Relaxed surfaces of NiPtSn2 (Pnnm)

Miller indices refer to the conventional cell with roughly a = 5.2 Å, b = 7.0 Å, c = 4.0 Å. A slab's termination, or an adsorbate's site, needn't be the most stable one. Unless it was free, the lattice is the bulk crystal's, which may come from another functional.

A (010) slab (4 Ni, 4 Pt and 8 Sn atoms), relaxed in RPBE:
16
Lattice="4.1696 0 0 0 5.3159 0 0 0 27.3051" pbc="T T F"
Sn 2.085 1.223 7.32
Ni 0 0.008 8.4
Pt 0 2.668 8.352
Sn 2.085 4.056 9.424
Sn 0 1.405 10.739
Ni 2.085 2.677 11.857
Pt 2.085 5.309 11.863
Sn 0 3.917 13.037
Sn 2.085 1.26 14.269
Ni 0 0.019 15.448
Pt 0 2.651 15.442
Sn 2.085 4.063 16.566
Sn 0 1.398 17.881
Ni 2.085 2.666 18.905
Pt 2.085 0.01 18.953
Sn 0 3.881 19.985

A (010) slab with C added as an adsorbate (1 C, 8 Ni, 8 Pt and 16 Sn atoms), relaxed in RPBE with the first 24 atoms held:
33
Lattice="4.1696 5.3159 0 -4.1696 5.3159 0 0 0 27.3051" pbc="T T F"
Sn -2.085 6.539 6.07
Sn 2.085 6.539 6.07
Ni 0 0.008 7.15
Pt 0 2.668 7.102
Ni 0 5.324 7.15
Pt 0 7.983 7.102
Sn -2.085 4.056 8.174
Sn 2.085 4.056 8.174
Sn 0 1.405 9.489
Sn 0 6.721 9.489
Ni -2.085 2.677 10.607
Ni 2.085 2.677 10.607
Pt -2.085 5.309 10.613
Pt 2.085 5.309 10.613
Sn 0 3.917 11.787
Sn 0 9.233 11.787
Sn -2.085 6.575 13.019
Sn 2.085 6.575 13.019
Ni 0 0.019 14.198
Pt 0 2.651 14.192
Ni 0 5.335 14.198
Pt 0 7.967 14.192
Sn -2.085 4.063 15.316
Sn 2.085 4.063 15.316
Sn 0 1.251 16.519
Sn 0 6.86 16.719
Pt -2.068 5.365 17.705
Pt 2.068 5.365 17.705
Ni -1.774 2.753 17.825
Ni 1.774 2.753 17.825
C 0 2.766 18.259
Sn 0 9.245 18.748
Sn 0 4.693 19.442

A (010) slab with C added as an adsorbate (1 C, 8 Ni, 8 Pt and 16 Sn atoms), relaxed in RPBE with the first 24 atoms held:
33
Lattice="4.1696 5.3159 0 -4.1696 5.3159 0 0 0 27.3051" pbc="T T F"
Sn -2.085 6.539 6.07
Sn 2.085 6.539 6.07
Ni 0 0.008 7.15
Pt 0 2.668 7.102
Ni 0 5.324 7.15
Pt 0 7.983 7.102
Sn -2.085 4.056 8.174
Sn 2.085 4.056 8.174
Sn 0 1.405 9.489
Sn 0 6.721 9.489
Ni -2.085 2.677 10.607
Ni 2.085 2.677 10.607
Pt -2.085 5.309 10.613
Pt 2.085 5.309 10.613
Sn 0 3.917 11.787
Sn 0 9.233 11.787
Sn -2.085 6.575 13.019
Sn 2.085 6.575 13.019
Ni 0 0.019 14.198
Pt 0 2.651 14.192
Ni 0 5.335 14.198
Pt 0 7.967 14.192
Sn -2.085 4.063 15.316
Sn 2.085 4.063 15.316
Sn -0.003 1.41 16.651
Sn 0.003 6.726 16.651
Ni 2.085 2.679 17.679
Pt 2.085 5.305 17.698
Pt -2.085 5.373 17.694
Ni 2.085 7.948 17.673
C -2.085 3.878 19.012
Sn 0.166 3.822 19.183
Sn -0.166 9.138 19.183

A (010) slab (8 Ni, 8 Pt and 16 Sn atoms), relaxed in RPBE with the first 24 atoms held:
32
Lattice="4.1696 5.3159 0 -4.1696 5.3159 0 0 0 27.3051" pbc="T T F"
Sn -2.085 6.539 6.07
Sn 2.085 6.539 6.07
Ni 0 0.008 7.15
Pt 0 2.668 7.102
Ni 0 5.324 7.15
Pt 0 7.983 7.102
Sn -2.085 4.056 8.174
Sn 2.085 4.056 8.174
Sn 0 1.405 9.489
Sn 0 6.721 9.489
Ni -2.085 2.677 10.607
Ni 2.085 2.677 10.607
Pt -2.085 5.309 10.613
Pt 2.085 5.309 10.613
Sn 0 3.917 11.787
Sn 0 9.233 11.787
Sn -2.085 6.575 13.019
Sn 2.085 6.575 13.019
Ni 0 0.019 14.198
Pt 0 2.651 14.192
Ni 0 5.335 14.198
Pt 0 7.967 14.192
Sn -2.085 4.063 15.316
Sn 2.085 4.063 15.316
Sn 0 1.404 16.631
Sn 0 6.719 16.632
Ni -2.083 2.672 17.665
Ni 2.083 2.672 17.665
Pt -2.086 5.332 17.706
Pt 2.086 5.332 17.706
Sn 0 3.886 18.728
Sn 0 9.197 18.725

A (010) slab with CH3 added as an adsorbate (1 C, 3 H, 8 Ni, 8 Pt and 16 Sn atoms), relaxed in RPBE with the first 24 atoms held:
36
Lattice="4.1696 5.3159 0 -4.1696 5.3159 0 0 0 27.3051" pbc="T T F"
Sn -2.085 6.539 6.07
Sn 2.085 6.539 6.07
Ni 0 0.008 7.15
Pt 0 2.668 7.102
Ni 0 5.324 7.15
Pt 0 7.983 7.102
Sn -2.085 4.056 8.174
Sn 2.085 4.056 8.174
Sn 0 1.405 9.489
Sn 0 6.721 9.489
Ni -2.085 2.677 10.607
Ni 2.085 2.677 10.607
Pt -2.085 5.309 10.613
Pt 2.085 5.309 10.613
Sn 0 3.917 11.787
Sn 0 9.233 11.787
Sn -2.085 6.575 13.019
Sn 2.085 6.575 13.019
Ni 0 0.019 14.198
Pt 0 2.651 14.192
Ni 0 5.335 14.198
Pt 0 7.967 14.192
Sn -2.085 4.063 15.316
Sn 2.085 4.063 15.316
Sn 0 1.41 16.646
Sn 0 6.709 16.659
Ni -2.081 2.674 17.643
Ni 2.081 2.674 17.643
Pt -2.098 5.326 17.709
Pt 2.098 5.326 17.709
Sn 0 3.891 18.712
Sn 0 9.19 18.764
C 0 8.961 20.968
H 0 7.89 21.206
H -0.9 9.435 21.377
H 0.9 9.435 21.377
